Relaxed surfaces of Cs9S32Sc20 (P-3m1)

Miller indices refer to the conventional cell with roughly a = 7.5 Å, c = 30.3 Å. A slab's termination, or an adsorbate's site, needn't be the most stable one. Unless it was free, the lattice is the bulk crystal's, which may come from another functional.

A (11-21) slab (27 Cs, 96 S and 60 Sc atoms), relaxed in r2SCAN+rVV10 with the first 73 atoms held:
183
Lattice="13.0432 0 0 6.5216 30.7329 0 0 0 28.7754" pbc="T T F"
S 7.613 5.466 12.286
S 14.134 5.465 12.299
S 6.524 21.684 12.398
S 13.043 21.689 12.398
Sc 5.434 7.005 12.481
Sc 11.956 7.004 12.484
S 3.262 8.357 12.647
Sc 10.868 23.037 12.565
Sc 17.391 23.036 12.565
S 9.784 8.356 12.652
S 8.695 24.586 12.756
S 15.225 24.575 12.755
Sc 13.043 26.143 12.948
Cs 7.609 10.938 12.968
Cs 14.13 10.938 12.968
Sc 6.511 26.225 12.958
S 10.884 27.439 13.108
S 17.391 27.466 13.112
S 5.435 13.5 13.285
S 11.956 13.5 13.284
Sc 3.261 14.905 13.458
Sc 9.782 14.905 13.458
Cs 13.043 30.272 13.458
S 7.609 16.31 13.631
S 14.13 16.31 13.631
S 2.174 2.344 13.804
S 8.681 2.371 13.808
Cs 5.435 18.872 13.947
Cs 11.956 18.872 13.948
Sc 13.053 3.585 13.957
Sc 6.522 3.667 13.968
S 4.34 5.235 14.161
S 10.869 5.224 14.16
S 9.781 21.454 14.264
S 16.303 21.453 14.269
Sc 2.174 6.774 14.351
Sc 8.697 6.774 14.351
Sc 7.609 22.806 14.432
Sc 14.131 22.806 14.435
S 6.522 8.122 14.517
S 13.041 8.126 14.518
S 5.431 24.346 14.616
S 11.952 24.344 14.63
Cs 4.348 10.708 14.837
Cs 10.869 10.709 14.837
Sc 9.788 25.993 14.836
Sc 16.309 25.995 14.818
S 7.601 27.207 14.989
S 14.123 27.21 14.964
S 8.695 13.269 15.153
S 15.217 13.269 15.153
Sc 6.522 14.674 15.326
Sc 13.043 14.674 15.326
S 4.348 16.08 15.5
S 10.869 16.08 15.5
S 5.442 2.142 15.664
S 11.963 2.139 15.688
Sc 3.256 3.356 15.817
Sc 9.777 3.354 15.835
Cs 8.696 18.641 15.816
Cs 15.217 18.64 15.816
S 1.091 5.005 16.023
S 7.613 5.003 16.036
S 6.522 21.227 16.135
S 13.046 21.223 16.135
Sc 5.434 6.543 16.221
Sc 11.956 6.543 16.218
Sc 10.869 22.575 16.302
Sc 17.389 22.575 16.302
S 3.262 7.895 16.389
S 9.784 7.896 16.384
S 8.703 24.114 16.492
S 15.217 24.125 16.493
S 5.2 4.526 7.856
S 11.754 3.378 8.08
Cs 7.591 11.411 8.449
Cs 14.145 11.497 8.464
S 7.829 5.949 8.655
S 14.051 5.96 8.68
S 3.538 8.583 8.678
S 10.04 8.751 8.748
Sc 9.683 4.282 8.802
Sc 3.017 4.508 8.807
Sc 5.429 6.995 8.918
Sc 11.981 7.338 9.14
S 5.251 14.073 9.369
S 11.775 14.096 9.361
Cs 11.906 19.33 9.425
Cs 5.388 19.351 9.431
S 7.799 16.703 9.69
S 14.329 16.7 9.688
Sc 3.266 15.317 10.032
Sc 9.78 15.325 10.03
S 2.089 2.698 10.107
Sc 12.924 3.979 10.13
S 8.525 2.71 10.18
Sc 6.479 4.186 10.21
S 9.565 22.108 10.389
S 16.113 22.083 10.383
Sc 2.269 7.353 10.505
Sc 8.768 7.372 10.499
S 10.847 5.656 10.584
S 4.236 5.68 10.673
S 6.566 8.566 10.658
S 13.146 8.704 10.774
Cs 4.363 11.129 10.813
Cs 10.894 11.22 10.877
S 11.959 24.737 10.928
S 7.768 27.252 10.945
Sc 14.115 23.317 10.979
Sc 7.567 23.354 10.983
S 5.399 24.771 10.954
S 14.253 27.386 11.103
Sc 9.876 26.215 11.325
Sc 16.337 26.279 11.338
S 8.626 13.663 11.378
S 15.151 13.655 11.375
Sc 6.521 15.154 11.4
Sc 13.048 15.159 11.399
S 4.418 16.614 11.739
S 10.94 16.617 11.739
Cs 8.689 19.164 11.833
Cs 15.21 19.156 11.841
S 5.436 2.604 11.923
Cs 7.373 30.482 11.894
S 11.918 2.568 11.966
Sc 3.256 3.822 12.136
Sc 9.746 3.833 12.155
Sc 6.532 25.67 16.62
Sc 13.055 25.809 16.666
S 17.451 27.016 16.815
Cs 7.617 10.42 16.948
Cs 14.135 10.417 16.945
S 10.858 26.983 16.881
S 5.365 12.962 17.044
S 11.886 12.964 17.044
Cs 6.817 29.849 17.12
Sc 3.256 14.417 17.384
Sc 9.784 14.425 17.384
S 7.679 15.915 17.407
S 14.198 15.923 17.409
Sc 6.464 3.322 17.462
Sc 12.975 3.385 17.459
S 1.986 2.236 17.764
S 8.562 2.296 17.778
S 4.351 4.81 17.828
S 10.88 4.837 17.839
Sc 2.206 6.245 17.802
Sc 8.72 6.246 17.805
Cs 5.409 18.352 17.901
Cs 11.946 18.45 17.975
S 16.2 20.864 18.009
S 9.745 21.01 18.125
S 12.081 23.9 18.112
S 5.446 23.909 18.209
Sc 7.54 22.199 18.286
Sc 14.044 22.223 18.276
S 6.716 7.486 18.393
S 13.25 7.478 18.402
Sc 9.836 25.385 18.576
S 7.772 26.847 18.609
Sc 16.422 25.643 18.657
S 14.2 26.854 18.705
Sc 6.525 14.251 18.754
Sc 13.04 14.261 18.752
S 8.508 12.876 19.095
S 15.018 12.877 19.096
Cs 4.392 10.234 19.354
Cs 10.923 10.236 19.355
S 4.531 15.481 19.424
S 11.055 15.506 19.416
Sc 17.372 22.223 19.643
Sc 10.871 22.58 19.866
S 6.274 20.812 20.031
Sc 13.298 25.05 20.001
Sc 6.605 25.274 19.986
S 12.771 21.005 20.109
S 8.473 23.622 20.128
S 15.318 23.615 20.102
Cs 8.705 18.138 20.333
Cs 15.206 18.068 20.322
S 17.605 26.235 20.703
S 11.104 25.03 20.935
